Relaxed structures from a DFT study of F at the Σ19 (116)[1-10] symmetric tilt grain boundary in bcc Mo

They can include metastable forms and reference structures, such as a clean host or a free molecule. Learned potentials proposed many of the starting structures, and made any amorphous part.

A slab (FMo107), relaxed in r2SCAN with the first 14 atoms held:
108
Lattice="4.4559 6.867 0 -4.4559 6.867 0 0 0 39.98" pbc="T T F"
Mo -1.113 6.954 18.646
Mo 3.343 6.954 18.646
Mo 1.115 4.88 19.193
Mo 1.115 11.747 19.193
Mo -1.113 2.616 19.312
Mo -1.113 9.483 19.312
Mo 1.115 2.745 20.704
Mo -1.113 4.949 20.741
Mo 1.115 9.612 20.704
Mo -1.113 11.816 20.741
Mo -3.341 7.062 21.288
Mo 1.115 7.062 21.288
Mo -1.113 2.389 22.086
Mo -1.113 9.256 22.086
Mo -1.116 4.163 6.501
Mo -1.116 11.03 6.501
Mo 1.112 1.919 7
Mo 1.112 8.786 7
Mo -1.115 6.509 7.424
Mo 3.341 6.509 7.424
Mo 1.113 4.42 7.796
Mo 1.113 11.287 7.796
Mo -1.115 2.302 8.276
Mo -1.115 9.169 8.276
Mo -3.343 6.989 8.816
Mo 1.113 6.989 8.816
Mo -1.115 4.83 9.397
Mo -1.115 11.697 9.398
Mo 1.113 2.663 9.898
Mo 1.113 9.53 9.897
Mo -1.115 7.351 10.407
Mo 3.341 7.35 10.407
Mo -3.343 5.179 10.885
Mo 1.113 5.179 10.885
Mo -1.115 3.001 11.396
Mo -1.115 9.868 11.396
Mo -3.342 7.7 11.908
Mo 1.113 7.7 11.908
Mo -1.114 5.539 12.44
Mo 3.341 5.539 12.44
Mo 1.114 3.379 12.954
Mo 1.114 10.246 12.954
Mo -1.114 8.068 13.437
Mo 3.342 8.068 13.437
Mo -3.342 5.91 13.975
Mo 1.114 5.91 13.975
Mo -1.114 3.737 14.47
Mo -1.114 10.604 14.47
Mo -3.342 8.425 14.959
Mo 1.114 8.425 14.96
Mo -1.114 6.26 15.511
Mo 3.342 6.26 15.511
Mo 1.114 4.107 16.024
Mo 1.114 10.974 16.023
Mo -1.114 1.896 16.449
Mo -1.113 8.763 16.449
Mo -3.341 6.624 17.087
Mo 1.115 6.624 17.088
Mo -1.113 4.498 17.547
Mo -1.113 11.365 17.547
Mo 1.115 2.256 17.934
Mo 1.115 9.123 17.934
Mo 1.116 4.635 22.436
Mo 1.115 11.503 22.435
Mo -1.112 6.747 22.872
Mo 3.343 6.748 22.871
Mo 1.116 2.021 23.547
Mo 1.115 8.887 23.54
Mo -1.113 4.236 23.96
Mo -1.112 11.103 23.96
Mo -3.34 6.386 24.465
Mo 1.115 6.384 24.466
Mo -1.113 8.544 25.033
Mo 3.344 8.545 25.031
Mo 1.115 3.862 25.517
Mo 1.116 10.729 25.515
Mo -1.113 6.035 26
Mo 3.343 6.036 25.997
Mo -3.341 8.191 26.549
Mo 1.115 8.192 26.532
Mo -1.112 3.502 27.029
Mo -1.114 10.368 27.027
Mo -3.339 5.66 27.546
Mo 1.113 5.663 27.56
Mo -1.117 7.82 28.079
Mo 3.347 7.824 28.072
Mo 1.114 3.131 28.597
Mo 1.117 9.99 28.58
Mo -1.099 5.309 29.085
Mo 3.33 5.304 29.068
Mo -3.333 7.48 29.586
Mo 1.106 7.475 29.555
Mo -1.106 2.789 30.084
Mo -1.122 9.655 30.076
Mo 1.12 11.835 30.586
Mo 1.108 4.953 30.677
Mo 3.334 7.113 31.137
Mo -1.091 7.121 31.198
Mo 1.094 9.277 31.648
Mo 1.11 2.412 31.71
Mo -1.153 4.492 32.135
Mo -1.084 11.37 32.112
Mo -3.33 6.626 32.544
Mo 1.198 6.779 32.552
Mo -1.189 2.01 32.999
Mo -1.201 9.002 32.988
Mo 1.122 11.153 33.454
F 2.2 7.523 34.302

A slab (FMo108), relaxed in r2SCAN with the first 14 atoms held:
109
Lattice="4.4559 6.867 0 -4.4559 6.867 0 0 0 39.98" pbc="T T F"
Mo -1.113 6.954 18.646
Mo 3.343 6.954 18.646
Mo 1.115 4.88 19.193
Mo 1.115 11.747 19.193
Mo -1.113 2.616 19.312
Mo -1.113 9.483 19.312
Mo 1.115 2.745 20.704
Mo -1.113 4.949 20.741
Mo 1.115 9.612 20.704
Mo -1.113 11.816 20.741
Mo -3.341 7.062 21.288
Mo 1.115 7.062 21.288
Mo -1.113 2.389 22.086
Mo -1.113 9.256 22.086
Mo -1.112 4.175 6.5
Mo -1.112 11.042 6.5
Mo 1.116 1.93 6.999
Mo 1.116 8.797 6.999
Mo -1.112 6.521 7.424
Mo 3.344 6.521 7.424
Mo 1.116 4.431 7.796
Mo 1.116 11.298 7.796
Mo -1.112 2.312 8.276
Mo -1.112 9.179 8.276
Mo -3.34 7 8.816
Mo 1.116 7 8.816
Mo -1.112 4.84 9.397
Mo -1.112 11.707 9.397
Mo 1.116 2.673 9.897
Mo 1.116 9.54 9.897
Mo -1.112 7.36 10.406
Mo 3.344 7.36 10.406
Mo -3.34 5.188 10.884
Mo 1.116 5.188 10.884
Mo -1.112 3.009 11.396
Mo -1.112 9.876 11.396
Mo -3.34 7.708 11.908
Mo 1.116 7.708 11.908
Mo -1.112 5.547 12.44
Mo 3.344 5.547 12.44
Mo 1.116 3.386 12.954
Mo 1.116 10.253 12.954
Mo -1.112 8.074 13.436
Mo 3.344 8.074 13.436
Mo -3.34 5.916 13.975
Mo 1.116 5.916 13.975
Mo -1.112 3.743 14.47
Mo -1.112 10.61 14.47
Mo -3.34 8.43 14.959
Mo 1.116 8.43 14.959
Mo -1.112 6.265 15.511
Mo 3.344 6.265 15.511
Mo 1.115 4.111 16.023
Mo 1.115 10.978 16.023
Mo -1.112 1.9 16.448
Mo -1.112 8.767 16.448
Mo -3.341 6.627 17.087
Mo 1.115 6.627 17.088
Mo -1.113 4.501 17.548
Mo -1.113 11.368 17.548
Mo 1.115 2.259 17.933
Mo 1.115 9.126 17.933
Mo 1.114 4.636 22.433
Mo 1.114 11.504 22.432
Mo -1.114 6.749 22.874
Mo 3.342 6.749 22.875
Mo 1.114 2.021 23.544
Mo 1.114 8.888 23.544
Mo -1.115 4.237 23.96
Mo -1.114 11.104 23.959
Mo -3.343 6.386 24.46
Mo 1.113 6.386 24.461
Mo -1.116 8.545 25.033
Mo 3.341 8.546 25.034
Mo 1.112 3.864 25.511
Mo 1.114 10.729 25.512
Mo -1.115 6.035 26.002
Mo 3.34 6.036 26.005
Mo -3.343 8.194 26.544
Mo 1.111 8.192 26.546
Mo -1.117 3.503 27.031
Mo -1.116 10.374 27.026
Mo -3.345 5.667 27.539
Mo 1.112 5.666 27.544
Mo -1.115 7.822 28.076
Mo 3.337 7.821 28.079
Mo 1.111 3.126 28.583
Mo 1.111 9.99 28.587
Mo -1.112 5.305 29.089
Mo 3.337 5.303 29.096
Mo -3.347 7.468 29.565
Mo 1.115 7.475 29.581
Mo -1.124 2.778 30.091
Mo -1.112 9.656 30.069
Mo 1.12 4.964 30.604
Mo 1.102 11.829 30.582
Mo -1.109 7.126 31.164
Mo 3.331 7.117 31.186
Mo 1.112 2.412 31.664
Mo 1.115 9.289 31.725
Mo -1.135 4.564 32.132
Mo -1.117 11.402 32.196
Mo -3.356 6.631 32.538
Mo 1.119 6.622 32.562
Mo -1.113 8.958 32.979
Mo -1.065 2.141 33.078
Mo 1.007 4.142 33.505
Mo 1.107 11.137 33.477
F -0.043 2.912 34.857

A slab (FMo108), relaxed in r2SCAN with the first 14 atoms held:
109
Lattice="4.4559 6.867 0 -4.4559 6.867 0 0 0 39.98" pbc="T T F"
Mo -1.113 6.954 18.646
Mo 3.343 6.954 18.646
Mo 1.115 4.88 19.193
Mo 1.115 11.747 19.193
Mo -1.113 2.616 19.312
Mo -1.113 9.483 19.312
Mo 1.115 2.745 20.704
Mo -1.113 4.949 20.741
Mo 1.115 9.612 20.704
Mo -1.113 11.816 20.741
Mo -3.341 7.062 21.288
Mo 1.115 7.062 21.288
Mo -1.113 2.389 22.086
Mo -1.113 9.256 22.086
F -3.342 8.47 4.99
Mo -1.116 4.174 6.5
Mo -1.11 11.041 6.5
Mo 1.115 1.915 6.865
Mo 1.115 8.767 7.007
Mo -1.115 6.504 7.434
Mo 3.344 6.504 7.434
Mo 1.115 4.418 7.804
Mo 1.115 11.282 7.784
Mo -1.108 2.313 8.272
Mo -1.118 9.18 8.272
Mo -3.341 7.002 8.812
Mo 1.115 7.003 8.824
Mo -1.114 4.838 9.394
Mo -1.112 11.705 9.394
Mo 1.115 2.666 9.892
Mo 1.115 9.54 9.911
Mo -1.116 7.355 10.403
Mo 3.346 7.355 10.403
Mo -3.341 5.183 10.887
Mo 1.115 5.184 10.889
Mo -1.114 3.003 11.396
Mo -1.113 9.87 11.396
Mo -3.341 7.703 11.908
Mo 1.115 7.7 11.907
Mo -1.113 5.543 12.439
Mo 3.343 5.543 12.439
Mo 1.115 3.381 12.952
Mo 1.115 10.251 12.954
Mo -1.112 8.072 13.435
Mo 3.342 8.072 13.435
Mo -3.341 5.915 13.972
Mo 1.115 5.913 13.975
Mo -1.112 3.74 14.471
Mo -1.114 10.607 14.471
Mo -3.341 8.428 14.96
Mo 1.115 8.427 14.96
Mo -1.113 6.262 15.511
Mo 3.343 6.262 15.511
Mo 1.115 4.109 16.024
Mo 1.115 10.976 16.025
Mo -1.113 1.898 16.448
Mo -1.113 8.765 16.448
Mo -3.341 6.626 17.087
Mo 1.115 6.626 17.088
Mo -1.113 4.5 17.547
Mo -1.113 11.367 17.547
Mo 1.115 2.257 17.933
Mo 1.115 9.125 17.934
Mo 1.115 4.636 22.432
Mo 1.115 11.503 22.433
Mo -1.113 6.748 22.875
Mo 3.343 6.748 22.875
Mo 1.115 2.021 23.544
Mo 1.115 8.888 23.544
Mo -1.113 4.237 23.96
Mo -1.113 11.104 23.96
Mo -3.341 6.386 24.46
Mo 1.115 6.386 24.46
Mo -1.113 8.546 25.034
Mo 3.343 8.546 25.034
Mo 1.115 3.864 25.513
Mo 1.115 10.731 25.513
Mo -1.113 6.036 26.004
Mo 3.343 6.035 26.004
Mo -3.341 8.193 26.546
Mo 1.115 8.194 26.546
Mo -1.113 3.506 27.029
Mo -1.113 10.373 27.029
Mo -3.341 5.667 27.539
Mo 1.115 5.667 27.539
Mo -1.113 7.827 28.077
Mo 3.343 7.827 28.077
Mo 1.115 3.128 28.585
Mo 1.115 9.995 28.585
Mo -1.113 5.307 29.097
Mo 3.343 5.307 29.097
Mo -3.341 7.478 29.575
Mo 1.115 7.478 29.575
Mo -1.113 2.79 30.085
Mo -1.113 9.657 30.085
Mo 1.115 4.958 30.584
Mo 1.115 11.825 30.584
Mo -1.113 7.117 31.167
Mo 3.343 7.117 31.167
Mo 1.115 2.429 31.706
Mo 1.115 9.296 31.706
Mo -1.113 4.549 32.186
Mo -1.113 11.416 32.186
Mo -3.341 6.638 32.558
Mo 1.115 6.638 32.558
Mo -1.113 2.054 32.984
Mo -1.113 8.921 32.984
Mo 1.115 4.292 33.481
Mo 1.115 11.159 33.481
